Relaxed structures: Pnma MgB4(100) on P63mc CdSe(10-10)

1 cell of MgB4(100) on 1 of CdSe(10-10), with [010] along [1-210]; the film is strained by −1.1% and −4.7% in the plane and +3.2% along its normal. The learned potential PET-MAD placed the film on the substrate, for up to three pairs of terminations. DFT then relaxed up to 6 Å on each side of the interface, with the rest of the substrate held and the rest of the film rigid, and the same atoms of each slab alone.

The interface (64 B, 12 Cd, 16 Mg and 12 Se atoms), relaxed in r2SCAN+rVV10:
104
Lattice="4.3285 0 0 0 7.0487 0 0 0 57.6" pbc="T T F"
Se 2.163 4.154 6.83
Cd 2.167 6.536 7.667
Cd 0 3.524 8.178
Se 0.001 0.805 8.298
Se 4.328 4.354 10.732
Cd 0.001 7.003 10.818
Se 2.164 0.87 12.01
Cd 2.164 3.523 12.01
Se 2.164 4.394 14.509
Cd 2.164 7.047 14.509
Se 0 0.87 15.758
Cd 0 3.523 15.758
Se 0 4.394 18.257
Cd 0 7.047 18.257
Se 2.164 0.87 19.507
Cd 2.164 3.523 19.507
Se 2.164 4.394 22.006
Cd 2.164 7.047 22.006
Se 0.001 0.915 23.169
Cd 4.325 3.566 23.293
Cd 0.067 7.027 25.607
Se 0.03 4.396 25.815
Se 2.235 0.942 26.787
Cd 2.227 3.601 27.183
Mg 1.484 0.037 29.027
B 2.166 4.877 29.41
B 1.349 3.491 29.543
B 0.542 4.947 29.576
B 3.519 5.638 30.098
B 1.238 1.956 30.193
Mg 3.503 3.315 30.675
B 4.237 1.231 30.949
B 2.565 1.25 30.964
B 3.393 6.782 31.378
Mg 1.297 5.277 31.868
B 1.224 1.871 31.97
B 0.393 0.355 32.404
B 2.069 0.355 32.4
B 1.221 3.276 32.895
B 3.396 6.769 33.223
B 2.56 3.896 33.693
B 4.215 3.898 33.696
Mg 3.39 1.812 34.224
B 3.388 5.389 34.227
Mg 1.223 6.86 34.601
B 1.223 3.226 34.683
B 0.391 4.731 35.209
B 2.055 4.732 35.208
B 1.223 1.832 35.691
B 3.387 5.356 36.036
B 2.556 1.211 36.522
B 4.218 1.214 36.522
B 3.387 6.752 37.044
Mg 3.389 3.339 37.134
Mg 1.221 5.304 37.419
B 1.222 1.891 37.504
B 0.391 0.385 38.027
B 2.053 0.383 38.029
B 1.222 3.285 38.513
B 3.387 6.81 38.857
B 2.554 3.907 39.343
B 4.217 3.903 39.343
B 3.387 5.413 39.865
Mg 3.382 1.778 39.952
Mg 1.223 6.86 40.245
B 1.223 3.226 40.327
B 0.391 4.731 40.853
B 2.055 4.732 40.852
B 1.223 1.832 41.335
B 3.387 5.356 41.68
B 2.556 1.211 42.166
B 4.218 1.214 42.166
B 3.387 6.752 42.688
Mg 3.389 3.339 42.778
B 1.222 1.891 43.148
Mg 1.221 5.304 43.063
B 0.391 0.385 43.671
B 2.053 0.383 43.673
B 1.222 3.285 44.157
B 3.387 6.81 44.502
B 2.554 3.907 44.987
B 4.217 3.903 44.988
B 3.387 5.413 45.51
Mg 3.382 1.778 45.596
Mg 1.223 6.86 45.89
B 1.223 3.226 45.972
B 0.397 4.731 46.523
B 2.05 4.73 46.52
B 1.221 1.868 47.004
B 3.386 5.37 47.283
B 2.553 1.233 47.806
B 4.219 1.233 47.806
B 3.385 6.764 48.211
Mg 3.39 3.381 48.35
B 1.221 1.829 48.858
B 0.394 0.315 49.234
B 2.048 0.314 49.234
Mg 1.22 5.256 49.313
B 3.386 6.703 50.027
B 1.219 3.019 50.081
B 2.573 3.782 50.614
B 4.196 3.786 50.611
B 3.379 5.17 50.616
Mg 3.387 1.698 50.8

The strained slab of Pnma MgB4(100) alone (64 B and 16 Mg atoms), relaxed in r2SCAN+rVV10:
80
Lattice="4.3285 0 0 0 7.0487 0 0 0 34.56" pbc="T T F"
B 1.252 3.562 6.623
B 0.451 4.958 6.626
B 2.052 4.958 6.627
Mg 1.251 7.035 6.576
Mg 3.416 3.137 7
B 3.416 5.648 7.202
B 1.252 2.04 7.333
B 2.592 1.343 8.154
B 4.241 1.343 8.154
B 3.416 6.822 8.485
Mg 1.253 5.174 8.996
B 1.252 1.923 9.142
B 0.417 0.368 9.525
B 2.088 0.369 9.525
B 1.252 3.281 10.111
B 3.417 6.781 10.354
B 2.587 3.913 10.887
B 4.245 3.913 10.887
Mg 3.416 1.836 11.36
B 3.417 5.412 11.397
Mg 1.253 6.881 11.782
B 1.252 3.247 11.864
B 0.42 4.752 12.39
B 2.084 4.753 12.389
B 1.252 1.853 12.872
B 3.416 5.376 13.217
B 2.585 1.232 13.703
B 4.248 1.234 13.703
B 3.416 6.773 14.225
Mg 3.418 3.36 14.315
Mg 1.25 5.325 14.6
B 1.251 1.912 14.685
B 0.42 0.406 15.208
B 2.082 0.404 15.21
B 1.251 3.306 15.694
B 3.416 6.831 16.038
B 2.583 3.928 16.524
B 4.246 3.924 16.525
B 3.416 5.434 17.047
Mg 3.412 1.799 17.133
Mg 1.253 6.881 17.426
B 1.252 3.247 17.508
B 0.42 4.752 18.035
B 2.084 4.753 18.033
B 1.252 1.853 18.516
B 3.416 5.376 18.861
B 2.585 1.232 19.347
B 4.248 1.234 19.348
B 3.416 6.773 19.869
Mg 3.418 3.36 19.96
Mg 1.25 5.325 20.244
B 1.251 1.912 20.329
B 0.42 0.406 20.852
B 2.082 0.404 20.854
B 1.251 3.306 21.339
B 3.416 6.831 21.683
B 2.583 3.928 22.169
B 4.246 3.924 22.169
B 3.416 5.434 22.691
Mg 3.412 1.799 22.777
Mg 1.253 6.881 23.071
B 1.252 3.247 23.153
B 0.426 4.752 23.704
B 2.079 4.751 23.701
B 1.25 1.889 24.185
B 3.416 5.391 24.465
B 2.582 1.254 24.987
B 4.248 1.254 24.987
B 3.414 6.785 25.392
Mg 3.419 3.401 25.531
B 1.251 1.85 26.039
B 0.423 0.336 26.415
B 2.078 0.335 26.415
Mg 1.25 5.277 26.494
B 3.415 6.723 27.208
B 1.248 3.04 27.262
B 2.602 3.802 27.796
B 4.225 3.806 27.792
B 3.408 5.191 27.797
Mg 3.416 1.719 27.981
